Relaxed point defects in SiLi3MgN3 (Pbca)

Each is one defect in a periodic cell, named by the atoms that it adds and removes. Nearby atoms may have rearranged, and its site needn't be the most stable one. Unless it was free, the lattice is the bulk crystal's, which may come from another functional.

C in place of one N atom (CLi48Mg16N47Si16, charge -1), loosely relaxed in r2SCAN:
128
Lattice="9.6328 0 0 4.8164 -9.3078 0 0 0 -13.7881" pbc="T T T"
N 10.701 -7.838 -13.78
N 8.558 -1.508 -13.77
Si 4.733 -6.944 -12.678
Si 9.556 -6.923 -12.686
Li 9.56 -4.097 -12.657
Si 2.483 -2.271 -12.683
Si 7.308 -2.294 -12.683
Li 7.309 -8.748 -12.572
Li 12.089 -8.707 -12.608
Li 4.788 -4.045 -12.599
Mg 4.955 -0.393 -12.561
Mg 0.175 -0.31 -12.599
Mg 7.083 -5.125 -12.543
Mg 11.922 -5.047 -12.515
N 7.994 -3.51 -11.655
N 8.865 -8.133 -11.633
N 13.621 -8.114 -11.601
N 10.32 -5.771 -11.623
N 5.45 -5.739 -11.606
N 3.21 -3.462 -11.649
N 1.71 -1.132 -11.617
N 6.537 -1.13 -11.638
Li 9.586 -2.397 -10.558
Li 7.276 -7.077 -10.517
Li 12.113 -7.082 -10.508
Li 4.109 -4.706 -10.486
Li 8.931 -4.724 -10.505
Li 4.752 -2.4 -10.517
Li 3.109 -0.08 -10.485
Li 7.93 -0.101 -10.515
Li 9.703 -7.061 -10.167
Li 4.865 -7.047 -10.165
Li 6.519 -4.71 -10.206
Li 11.334 -4.73 -10.175
Li 2.332 -2.423 -10.175
Li 7.156 -2.428 -10.179
Li 0.674 -0.054 -10.21
Li 5.506 -0.049 -10.203
N 6.424 -8.128 -9.026
N 11.229 -8.119 -9.018
N 3.079 -5.757 -9.025
N 7.895 -5.764 -9.035
N 5.61 -3.468 -9.028
N 10.425 -3.477 -9.033
N 4.133 -1.105 -9.023
N 8.946 -1.112 -9.03
Mg 7.322 -0.405 -8.158
Li 4.827 -8.694 -8.09
Li 9.643 -8.696 -8.076
Mg 9.507 -5.052 -8.141
Mg 4.698 -5.049 -8.142
Li 2.371 -4.047 -8.063
Li 7.19 -4.048 -8.08
Mg 2.504 -0.411 -8.145
Si 7.133 -6.928 -7.993
Si 11.948 -6.922 -7.989
Si 4.899 -2.275 -7.992
Si 9.711 -2.281 -8.002
N 8.293 -7.809 -6.896
N 13.113 -7.81 -6.9
N 5.883 -6.144 -6.895
N 10.701 -6.138 -6.896
N 3.745 -3.162 -6.89
N 8.556 -3.168 -6.899
N 1.328 -1.505 -6.894
N 6.149 -1.493 -6.896
Si 4.725 -7.033 -5.797
Si 9.546 -7.027 -5.798
Si 2.491 -2.381 -5.79
Si 7.308 -2.38 -5.802
Mg 11.931 -8.907 -5.656
Li 7.249 -5.254 -5.712
Li 12.058 -5.27 -5.699
Li 4.794 -0.616 -5.714
Li 9.614 -0.617 -5.713
Mg 7.12 -8.9 -5.637
Mg 4.923 -4.257 -5.635
Mg 9.743 -4.247 -5.64
N 5.493 -8.202 -4.767
N 10.314 -8.203 -4.779
N 4.013 -5.84 -4.758
N 8.836 -5.831 -4.768
N 6.542 -3.54 -4.761
N 11.364 -3.546 -4.751
N 3.205 -1.184 -4.761
N 8.019 -1.183 -4.766
Li 8.946 -9.236 -3.613
Li 13.753 -9.242 -3.612
Li 7.336 -6.872 -3.636
Li 12.109 -6.904 -3.608
Li 3.099 -4.597 -3.579
Li 7.906 -4.609 -3.573
Li 4.736 -2.245 -3.613
Li 9.572 -2.242 -3.616
Li 11.335 -9.252 -3.3
Li 6.55 -9.221 -3.274
Li 4.935 -6.879 -3.29
Li 9.681 -6.917 -3.265
Li 5.527 -4.553 -3.268
Li 10.337 -4.58 -3.29
Li 7.166 -2.253 -3.274
Li 2.342 -2.227 -3.227
N 12.672 -8.217 -2.156
N 7.991 -8.144 -2.223
N 6.502 -5.787 -2.188
N 8.962 -3.528 -2.154
N 0.795 -1.18 -2.156
N 11.243 -5.836 -2.149
N 4.134 -3.554 -2.141
N 5.608 -1.197 -2.148
Mg 4.662 -8.909 -1.282
Mg 9.511 -8.924 -1.26
Li 4.895 -5.357 -1.161
Li 9.679 -5.24 -1.205
Mg 2.561 -4.302 -1.207
Mg 7.374 -4.242 -1.223
Li 7.183 -0.635 -1.173
Si 7.168 -7.031 -1.134
Si 11.935 -7.04 -1.104
Si 4.892 -2.386 -1.102
Si 9.727 -2.37 -1.101
Li 2.281 -0.427 -1.079
C 5.93 -7.852 -0.004
N 3.432 -6.129 0
N 8.358 -6.099 -0.012
N 6.141 -3.161 -0.004
N 10.973 -3.165 -0.004
N 3.727 -1.474 -0.01

C in place of one N atom (CLi48Mg16N47Si16, charge +1, atomic moments summing to 1.2 μB), loosely relaxed in r2SCAN:
128
Lattice="9.6328 0 0 4.8164 -9.3078 0 0 0 -13.7881" pbc="T T T"
N 10.71 -7.834 -13.778
N 3.419 -6.115 -13.768
N 6.134 -3.172 -13.784
N 10.977 -3.199 -13.775
Si 9.571 -6.942 -12.675
Si 2.489 -2.26 -12.704
Si 7.291 -2.298 -12.684
Li 7.264 -8.728 -12.599
Li 12.007 -8.675 -12.552
Si 4.591 -6.878 -12.63
Mg 7.059 -5.075 -12.594
Li 9.542 -4.097 -12.638
Li 4.768 -4.003 -12.591
Mg 11.867 -4.976 -12.54
Mg 4.921 -0.422 -12.546
Mg 9.602 -0.501 -12.412
N 8.837 -8.137 -11.652
N 7.983 -3.508 -11.655
N 1.709 -1.078 -11.692
N 6.552 -1.107 -11.661
N 13.603 -8.123 -11.626
N 10.322 -5.784 -11.621
N 5.445 -5.745 -11.639
N 3.193 -3.434 -11.637
Li 7.288 -7.076 -10.49
Li 12.065 -7.028 -10.514
Li 8.91 -4.772 -10.516
Li 4.088 -4.681 -10.456
Li 9.503 -2.477 -10.459
Li 4.71 -2.405 -10.489
Li 3.106 -0.068 -10.481
Li 7.875 -0.023 -10.426
Li 6.534 -4.708 -10.203
Li 11.33 -4.732 -10.162
Li 2.3 -2.406 -10.155
Li 7.114 -2.412 -10.184
Li 5.502 -0.069 -10.184
Li 4.845 -7.065 -10.112
Li 9.684 -7.079 -10.147
Li 0.702 -0.072 -10.149
N 6.426 -8.126 -9.023
N 11.272 -8.144 -9.035
N 3.1 -5.768 -9.041
N 7.9 -5.768 -9.043
N 5.603 -3.474 -9.047
N 10.435 -3.477 -9.018
N 4.135 -1.107 -9.033
N 8.958 -1.116 -9.033
Li 9.682 -8.705 -8.062
Mg 4.707 -5.054 -8.136
Mg 9.513 -5.061 -8.146
Li 2.378 -4.061 -8.057
Li 7.203 -4.019 -8.095
Mg 2.539 -0.388 -8.125
Mg 7.346 -0.424 -8.126
Li 4.855 -8.712 -8.05
Si 7.141 -6.926 -7.986
Si 11.974 -6.936 -7.996
Si 4.9 -2.281 -7.997
Si 9.728 -2.277 -7.983
N 8.304 -7.821 -6.899
N 13.136 -7.807 -6.89
N 10.715 -6.155 -6.911
N 5.901 -6.137 -6.886
N 3.749 -3.168 -6.896
N 8.563 -3.157 -6.885
N 1.341 -1.489 -6.888
N 6.148 -1.504 -6.896
Si 4.75 -7.026 -5.784
Si 9.556 -7.031 -5.804
Li 7.287 -5.211 -5.757
Si 2.505 -2.385 -5.793
Si 7.312 -2.372 -5.792
Li 12.085 -5.283 -5.715
Mg 4.947 -4.257 -5.653
Mg 9.774 -4.254 -5.662
Li 4.803 -0.616 -5.718
Li 9.612 -0.604 -5.71
Mg 7.121 -8.922 -5.647
Mg 11.941 -8.886 -5.648
N 10.325 -8.196 -4.761
N 8.844 -5.827 -4.779
N 3.218 -1.189 -4.756
N 8.022 -1.166 -4.755
N 5.523 -8.192 -4.743
N 4.04 -5.834 -4.741
N 6.547 -3.532 -4.743
N 11.374 -3.548 -4.75
Li 7.275 -6.893 -3.733
Li 8.969 -9.251 -3.628
Li 13.768 -9.228 -3.601
Li 12.105 -6.896 -3.613
Li 3.113 -4.585 -3.613
Li 7.937 -4.585 -3.625
Li 4.773 -2.263 -3.641
Li 9.595 -2.244 -3.634
Li 11.364 -9.257 -3.309
Li 6.545 -9.228 -3.293
Li 4.882 -6.922 -3.263
Li 9.674 -6.914 -3.293
Li 5.5 -4.599 -3.322
Li 10.34 -4.609 -3.321
Li 2.369 -2.252 -3.273
Li 7.166 -2.224 -3.301
N 7.998 -8.161 -2.21
N 6.501 -5.792 -2.179
N 8.983 -3.541 -2.163
N 12.734 -8.202 -2.107
N 11.233 -5.853 -2.14
N 4.147 -3.567 -2.147
N 0.831 -1.187 -2.111
N 5.622 -1.202 -2.145
Mg 9.561 -8.911 -1.272
Mg 2.541 -4.289 -1.254
Mg 7.326 -4.147 -1.302
Mg 14.264 -9.026 -1.193
Si 7.299 -6.964 -1.201
Li 4.879 -5.308 -1.156
Li 9.666 -5.238 -1.21
Li 2.417 -0.577 -1.208
Si 11.928 -7.038 -1.094
Si 4.892 -2.392 -1.115
Si 9.752 -2.412 -1.098
Li 7.162 -0.626 -1.148
C 5.9 -7.614 -0.051
N 8.354 -6.132 0.001
N 3.733 -1.495 -0.023
N 8.557 -1.531 -0.018

C in place of one N atom (CLi48Mg16N47Si16, atomic moments summing to 0.6 μB), loosely relaxed in r2SCAN:
128
Lattice="9.6328 0 0 4.8164 -9.3078 0 0 0 -13.7881" pbc="T T T"
N 10.709 -7.842 -13.777
N 3.443 -6.137 -13.772
N 10.975 -3.186 -13.785
Si 9.569 -6.934 -12.679
Si 2.484 -2.263 -12.695
Si 7.307 -2.288 -12.688
Li 7.315 -8.772 -12.619
Li 12.059 -8.68 -12.574
Si 4.673 -6.887 -12.635
Li 9.566 -4.094 -12.641
Li 4.801 -4.008 -12.577
Mg 4.95 -0.408 -12.554
Mg 7.086 -5.105 -12.546
Mg 11.91 -5.008 -12.529
Mg 9.72 -0.371 -12.537
N 8.003 -3.5 -11.665
N 3.211 -3.439 -11.651
N 1.708 -1.097 -11.659
N 8.849 -8.136 -11.648
N 13.631 -8.108 -11.599
N 10.327 -5.775 -11.629
N 5.46 -5.728 -11.6
N 6.554 -1.113 -11.646
Li 7.277 -7.074 -10.502
Li 12.096 -7.054 -10.503
Li 4.109 -4.685 -10.472
Li 8.932 -4.723 -10.5
Li 4.753 -2.393 -10.502
Li 9.568 -2.412 -10.526
Li 3.103 -0.066 -10.485
Li 7.912 -0.066 -10.474
Li 9.689 -7.062 -10.158
Li 6.522 -4.71 -10.191
Li 11.333 -4.735 -10.166
Li 2.334 -2.41 -10.173
Li 7.161 -2.419 -10.175
Li 5.506 -0.054 -10.192
Li 0.679 -0.045 -10.192
Li 4.856 -7.037 -10.126
N 6.426 -8.128 -9.023
N 11.243 -8.125 -9.023
N 3.085 -5.759 -9.029
N 7.899 -5.767 -9.04
N 5.609 -3.467 -9.032
N 10.422 -3.476 -9.036
N 4.133 -1.105 -9.028
N 8.947 -1.112 -9.032
Li 4.837 -8.699 -8.073
Li 9.653 -8.694 -8.073
Mg 9.504 -5.051 -8.139
Mg 4.694 -5.043 -8.135
Li 2.367 -4.047 -8.06
Li 7.187 -4.046 -8.076
Mg 2.512 -0.409 -8.142
Mg 7.329 -0.408 -8.144
Si 7.137 -6.927 -7.99
Si 11.954 -6.924 -7.989
Si 4.899 -2.275 -7.992
Si 9.713 -2.281 -7.998
N 8.299 -7.809 -6.895
N 13.119 -7.807 -6.893
N 5.888 -6.138 -6.893
N 10.703 -6.139 -6.898
N 3.746 -3.165 -6.891
N 8.557 -3.168 -6.894
N 1.33 -1.504 -6.894
N 6.148 -1.495 -6.894
Si 4.735 -7.029 -5.791
Si 9.55 -7.029 -5.796
Si 2.494 -2.384 -5.791
Si 7.309 -2.379 -5.797
Mg 11.929 -8.906 -5.656
Li 12.071 -5.276 -5.705
Li 7.263 -5.244 -5.725
Mg 9.758 -4.256 -5.651
Li 4.791 -0.613 -5.719
Li 9.61 -0.614 -5.718
Mg 7.117 -8.91 -5.649
Mg 4.934 -4.259 -5.642
N 5.506 -8.199 -4.759
N 10.319 -8.2 -4.767
N 8.839 -5.831 -4.764
N 6.545 -3.539 -4.752
N 3.204 -1.184 -4.759
N 8.022 -1.179 -4.763
N 4.025 -5.838 -4.747
N 11.367 -3.551 -4.75
Li 7.304 -6.889 -3.671
Li 8.957 -9.243 -3.617
Li 13.76 -9.234 -3.622
Li 12.108 -6.908 -3.609
Li 3.104 -4.597 -3.595
Li 7.923 -4.594 -3.598
Li 4.751 -2.251 -3.63
Li 9.585 -2.257 -3.63
Li 11.351 -9.253 -3.304
Li 6.547 -9.243 -3.3
Li 4.905 -6.908 -3.272
Li 9.68 -6.92 -3.274
Li 5.51 -4.576 -3.293
Li 10.336 -4.606 -3.304
Li 2.352 -2.245 -3.255
Li 7.165 -2.241 -3.287
N 7.986 -8.151 -2.207
N 6.476 -5.801 -2.168
N 8.965 -3.553 -2.152
N 0.821 -1.214 -2.156
N 5.604 -1.193 -2.156
N 12.708 -8.218 -2.133
N 11.244 -5.85 -2.138
N 4.137 -3.558 -2.141
Mg 9.53 -8.918 -1.264
Mg 7.34 -4.208 -1.251
Mg 14.264 -9.034 -1.248
Si 7.229 -6.991 -1.159
Li 4.876 -5.31 -1.155
Li 9.668 -5.254 -1.203
Mg 2.544 -4.29 -1.237
Li 7.154 -0.636 -1.16
Li 2.338 -0.504 -1.162
Si 11.941 -7.048 -1.096
Si 4.886 -2.378 -1.112
Si 9.743 -2.405 -1.108
C 5.878 -7.767 -0.039
N 8.348 -6.132 0
N 6.136 -3.145 -0.006
N 3.722 -1.466 -0.019
N 8.563 -1.509 -0.013
